Relaxed structures from a DFT study of cyclo[CH2CH2CH2CHCHCH] adsorbed on Al-terminated RuAl(100)

They can include metastable forms and reference structures, such as a clean host or a free molecule. Learned potentials proposed many of the starting structures, and made any amorphous part.

A slab (Al48C6H9Ru36), relaxed in rev-vdW-DF2 with the first 48 atoms held:
99
Lattice="10.7907 0 0 -4.1503 9.9606 0 0 0 27.5" pbc="T T F"
Al 0 0 6
Al 4.15 0.83 6
Al 8.3 1.66 6
Al 1.66 2.49 6
Al 5.81 3.32 6
Al -0.83 4.15 6
Al 3.32 4.98 6
Al 7.471 5.81 6
Al 0.83 6.64 6
Al 4.98 7.471 6
Al -1.66 8.3 6
Al 2.49 9.131 6
Ru 2.075 0.415 7.496
Ru 6.225 1.245 7.496
Ru -0.415 2.075 7.496
Ru 3.735 2.905 7.496
Ru 7.886 3.735 7.496
Ru 1.245 4.565 7.496
Ru 5.395 5.395 7.496
Ru -1.245 6.225 7.496
Ru 2.905 7.056 7.496
Ru 7.055 7.886 7.496
Ru 0.415 8.716 7.496
Ru 4.565 9.546 7.496
Al 0 0 8.993
Al 4.15 0.83 8.993
Al 8.3 1.66 8.993
Al 1.66 2.49 8.993
Al 5.81 3.32 8.993
Al -0.83 4.15 8.993
Al 3.32 4.98 8.993
Al 7.471 5.81 8.993
Al 0.83 6.64 8.993
Al 4.98 7.471 8.993
Al -1.66 8.3 8.993
Al 2.49 9.131 8.993
Ru 2.075 0.415 10.489
Ru 6.225 1.245 10.489
Ru -0.415 2.075 10.489
Ru 3.735 2.905 10.489
Ru 7.886 3.735 10.489
Ru 1.245 4.565 10.489
Ru 5.395 5.395 10.489
Ru -1.245 6.225 10.489
Ru 2.905 7.056 10.489
Ru 7.055 7.886 10.489
Ru 0.415 8.716 10.489
Ru 4.565 9.546 10.489
Al 10.786 0.005 11.971
Al 4.16 0.84 11.971
Al 8.303 1.657 11.99
Al 1.658 2.49 11.975
Al 5.807 3.321 11.99
Al -0.838 4.141 11.971
Al 3.327 4.978 11.971
Al 7.465 5.8 11.971
Al 0.832 6.64 11.96
Al 4.981 7.468 11.975
Al -1.661 8.303 11.96
Al 2.496 9.143 11.971
Ru 2.078 0.414 13.519
Ru 6.243 1.271 13.545
Ru 3.745 2.912 13.546
Ru 7.871 3.714 13.531
Ru 1.242 4.569 13.514
Ru -1.242 6.23 13.512
Ru 2.903 7.057 13.519
Ru 7.06 7.885 13.514
Ru 0.412 8.711 13.514
Ru 4.568 9.557 13.546
Ru -0.432 2.07 13.552
Ru 5.397 5.378 13.552
Al 4.165 0.828 14.767
Al 1.658 2.492 14.784
Al -0.845 4.151 14.771
Al 3.314 4.983 14.796
Al 7.477 5.797 14.771
Al 0.832 6.64 14.792
Al 4.983 7.47 14.784
Al -1.661 8.302 14.792
Al 2.482 9.143 14.767
Al -4.145 9.956 14.796
Al 8.283 1.649 14.985
Al 5.807 3.3 14.985
H 4.638 1.315 16.981
H 2.74 9.769 16.979
C 8.019 1.687 17.225
C 7.351 2.929 17.242
C 5.948 3.073 17.225
H 7.958 3.837 17.159
H 9.088 1.729 17.471
H 5.58 4.077 17.469
C 7.247 0.496 17.783
C 5.141 1.906 17.785
H 4.314 2.289 18.403
H 3.766 9.836 18.4
C 6.021 0.942 18.59
H 5.434 0.064 18.904
H 6.364 1.454 19.506

A slab (Al48C6H9Ru36), relaxed in rev-vdW-DF2 with the first 48 atoms held:
99
Lattice="10.7907 0 0 -4.1503 9.9606 0 0 0 27.5" pbc="T T F"
Al 0 0 6
Al 4.15 0.83 6
Al 8.3 1.66 6
Al 1.66 2.49 6
Al 5.81 3.32 6
Al -0.83 4.15 6
Al 3.32 4.98 6
Al 7.471 5.81 6
Al 0.83 6.64 6
Al 4.98 7.471 6
Al -1.66 8.3 6
Al 2.49 9.131 6
Ru 2.075 0.415 7.496
Ru 6.225 1.245 7.496
Ru -0.415 2.075 7.496
Ru 3.735 2.905 7.496
Ru 7.886 3.735 7.496
Ru 1.245 4.565 7.496
Ru 5.395 5.395 7.496
Ru -1.245 6.225 7.496
Ru 2.905 7.056 7.496
Ru 7.055 7.886 7.496
Ru 0.415 8.716 7.496
Ru 4.565 9.546 7.496
Al 0 0 8.993
Al 4.15 0.83 8.993
Al 8.3 1.66 8.993
Al 1.66 2.49 8.993
Al 5.81 3.32 8.993
Al -0.83 4.15 8.993
Al 3.32 4.98 8.993
Al 7.471 5.81 8.993
Al 0.83 6.64 8.993
Al 4.98 7.471 8.993
Al -1.66 8.3 8.993
Al 2.49 9.131 8.993
Ru 2.075 0.415 10.489
Ru 6.225 1.245 10.489
Ru -0.415 2.075 10.489
Ru 3.735 2.905 10.489
Ru 7.886 3.735 10.489
Ru 1.245 4.565 10.489
Ru 5.395 5.395 10.489
Ru -1.245 6.225 10.489
Ru 2.905 7.056 10.489
Ru 7.055 7.886 10.489
Ru 0.415 8.716 10.489
Ru 4.565 9.546 10.489
Al -0.012 0.035 11.978
Al 4.146 0.816 11.978
Al 8.301 1.656 11.976
Al 1.655 2.485 11.973
Al 5.811 3.327 11.969
Al -0.828 4.152 11.978
Al 3.317 4.993 11.976
Al 7.481 5.785 11.961
Al 0.848 6.652 11.991
Al 4.95 7.464 11.981
Al -1.625 8.299 11.983
Al 2.476 9.12 11.991
Ru 7.054 7.899 13.388
Ru 2.044 0.379 13.517
Ru 6.214 1.248 13.525
Ru -0.415 2.068 13.542
Ru 3.734 2.908 13.511
Ru 7.885 3.728 13.525
Ru 1.252 4.565 13.53
Ru 5.396 5.42 13.531
Ru -1.242 6.244 13.541
Ru 4.592 9.528 13.522
Ru 2.946 7.067 13.581
Ru 0.378 8.706 13.586
Al 4.109 0.827 14.789
Al 8.304 1.633 14.79
Al 1.664 2.458 14.784
Al 5.809 3.341 14.786
Al -0.835 4.155 14.789
Al 3.334 4.983 14.809
Al 7.467 5.849 14.753
Al 0.844 6.642 14.815
Al 2.501 9.139 14.794
Al 5.102 7.505 15.043
Al -1.786 8.28 15.046
Al 6.639 9.952 15.023
H 7.451 5.829 16.872
C 6.808 9.117 16.884
C 5.687 8.053 16.952
C -2.542 8.553 16.952
H 4.756 8.582 17.246
H -1.881 9.395 17.246
H 6.662 9.864 17.694
H 5.191 6.134 17.89
C 7.348 6.355 17.863
H -1.363 6.964 17.895
C 5.945 6.939 17.976
C -2.364 7.426 17.979
H 7.505 5.548 18.598
H 5.847 7.344 19.006
H -2.43 7.838 19.008

A slab (Al48C6H9Ru36), relaxed in rev-vdW-DF2 with the first 48 atoms held:
99
Lattice="10.7907 0 0 -4.1503 9.9606 0 0 0 27.5" pbc="T T F"
Al 0 0 6
Al 4.15 0.83 6
Al 8.3 1.66 6
Al 1.66 2.49 6
Al 5.81 3.32 6
Al -0.83 4.15 6
Al 3.32 4.98 6
Al 7.471 5.81 6
Al 0.83 6.64 6
Al 4.98 7.471 6
Al -1.66 8.3 6
Al 2.49 9.131 6
Ru 2.075 0.415 7.496
Ru 6.225 1.245 7.496
Ru -0.415 2.075 7.496
Ru 3.735 2.905 7.496
Ru 7.886 3.735 7.496
Ru 1.245 4.565 7.496
Ru 5.395 5.395 7.496
Ru -1.245 6.225 7.496
Ru 2.905 7.056 7.496
Ru 7.055 7.886 7.496
Ru 0.415 8.716 7.496
Ru 4.565 9.546 7.496
Al 0 0 8.993
Al 4.15 0.83 8.993
Al 8.3 1.66 8.993
Al 1.66 2.49 8.993
Al 5.81 3.32 8.993
Al -0.83 4.15 8.993
Al 3.32 4.98 8.993
Al 7.471 5.81 8.993
Al 0.83 6.64 8.993
Al 4.98 7.471 8.993
Al -1.66 8.3 8.993
Al 2.49 9.131 8.993
Ru 2.075 0.415 10.489
Ru 6.225 1.245 10.489
Ru -0.415 2.075 10.489
Ru 3.735 2.905 10.489
Ru 7.886 3.735 10.489
Ru 1.245 4.565 10.489
Ru 5.395 5.395 10.489
Ru -1.245 6.225 10.489
Ru 2.905 7.056 10.489
Ru 7.055 7.886 10.489
Ru 0.415 8.716 10.489
Ru 4.565 9.546 10.489
Al 0.013 0.004 11.969
Al 4.152 0.831 11.991
Al 8.289 1.661 11.97
Al 1.67 2.487 11.971
Al 5.811 3.319 11.991
Al -0.842 4.149 11.968
Al 3.326 4.972 11.97
Al 7.466 5.805 11.972
Al 0.827 6.651 11.967
Al 4.982 7.458 11.968
Al -1.658 8.307 11.971
Al 2.485 9.142 11.969
Ru -0.414 2.076 13.514
Ru 3.758 2.891 13.531
Ru 7.865 3.736 13.547
Ru 1.234 4.572 13.514
Ru 5.4 5.373 13.55
Ru -1.247 6.226 13.521
Ru 2.904 7.054 13.511
Ru 7.056 7.886 13.514
Ru 0.407 8.731 13.541
Ru 4.577 9.537 13.515
Ru 2.099 0.42 13.556
Ru 6.201 1.262 13.552
Al 0.012 0.004 14.788
Al 8.296 1.655 14.757
Al 1.672 2.501 14.767
Al -0.843 4.146 14.788
Al 3.315 4.967 14.765
Al 7.47 5.817 14.797
Al 0.829 6.654 14.787
Al 4.981 7.457 14.787
Al -1.664 8.297 14.797
Al 2.492 9.136 14.755
Al 4.179 0.832 15.001
Al 5.815 3.303 15.017
H 7.296 0.725 16.84
H 3.501 2.968 17.074
C 4.429 2.41 17.235
C 5.643 3.139 17.234
C 4.347 1.007 17.263
H 5.524 4.214 17.433
H 3.347 0.598 17.464
H 1.439 9.191 17.514
H 7.774 2.917 17.651
C 6.856 0.964 17.826
C 5.495 0.254 17.924
C 6.809 2.49 17.977
H 7.551 0.535 18.566
H 5.235 0.117 18.991
H 6.714 2.745 19.049

A slab (Al48C6H9Ru36), relaxed in rev-vdW-DF2 with the first 48 atoms held:
99
Lattice="10.7907 0 0 -4.1503 9.9606 0 0 0 27.5" pbc="T T F"
Al 0 0 6
Al 4.15 0.83 6
Al 8.3 1.66 6
Al 1.66 2.49 6
Al 5.81 3.32 6
Al -0.83 4.15 6
Al 3.32 4.98 6
Al 7.471 5.81 6
Al 0.83 6.64 6
Al 4.98 7.471 6
Al -1.66 8.3 6
Al 2.49 9.131 6
Ru 2.075 0.415 7.496
Ru 6.225 1.245 7.496
Ru -0.415 2.075 7.496
Ru 3.735 2.905 7.496
Ru 7.886 3.735 7.496
Ru 1.245 4.565 7.496
Ru 5.395 5.395 7.496
Ru -1.245 6.225 7.496
Ru 2.905 7.056 7.496
Ru 7.055 7.886 7.496
Ru 0.415 8.716 7.496
Ru 4.565 9.546 7.496
Al 0 0 8.993
Al 4.15 0.83 8.993
Al 8.3 1.66 8.993
Al 1.66 2.49 8.993
Al 5.81 3.32 8.993
Al -0.83 4.15 8.993
Al 3.32 4.98 8.993
Al 7.471 5.81 8.993
Al 0.83 6.64 8.993
Al 4.98 7.471 8.993
Al -1.66 8.3 8.993
Al 2.49 9.131 8.993
Ru 2.075 0.415 10.489
Ru 6.225 1.245 10.489
Ru -0.415 2.075 10.489
Ru 3.735 2.905 10.489
Ru 7.886 3.735 10.489
Ru 1.245 4.565 10.489
Ru 5.395 5.395 10.489
Ru -1.245 6.225 10.489
Ru 2.905 7.056 10.489
Ru 7.055 7.886 10.489
Ru 0.415 8.716 10.489
Ru 4.565 9.546 10.489
Al 10.781 0.002 11.97
Al 4.163 0.83 11.969
Al 8.299 1.66 11.991
Al 1.648 2.487 11.968
Al 5.816 3.309 11.97
Al -0.833 4.144 11.972
Al 3.319 4.994 11.969
Al 7.474 5.798 11.968
Al 0.835 6.645 11.971
Al 4.974 7.478 11.97
Al -1.649 8.301 11.967
Al 2.49 9.132 11.991
Ru 2.075 0.413 13.512
Ru -0.437 2.071 13.55
Ru 3.724 2.913 13.516
Ru 7.894 3.717 13.547
Ru 1.245 4.566 13.515
Ru 5.396 5.396 13.514
Ru -1.243 6.224 13.521
Ru 7.067 7.877 13.514
Ru 0.433 8.714 13.542
Ru 4.544 9.561 13.531
Ru 6.251 1.229 13.552
Ru 2.9 7.079 13.556
Al 4.155 0.834 14.756
Al 1.647 2.485 14.786
Al 5.807 3.314 14.758
Al -0.824 4.152 14.797
Al 3.32 4.993 14.788
Al 7.472 5.796 14.788
Al 0.829 6.635 14.797
Al 4.986 7.485 14.766
Al -1.647 8.305 14.787
Al 6.63 9.951 14.764
Al 8.283 1.656 15.016
Al 2.481 9.157 15.001
H 5.331 2.013 16.843
H 4.72 9.352 17.069
C 7.997 0.03 17.234
C 8.199 1.432 17.232
C 2.586 9.371 17.265
H 9.237 1.738 17.431
H 2.596 8.291 17.463
H 0.467 9.821 17.536
H 7.165 3.31 17.642
C 5.724 1.705 17.828
C 5.6 0.176 17.935
C 7.149 2.257 17.973
H 5.061 2.182 18.568
H 7.424 2.274 19.045
H 1.437 9.849 19.003
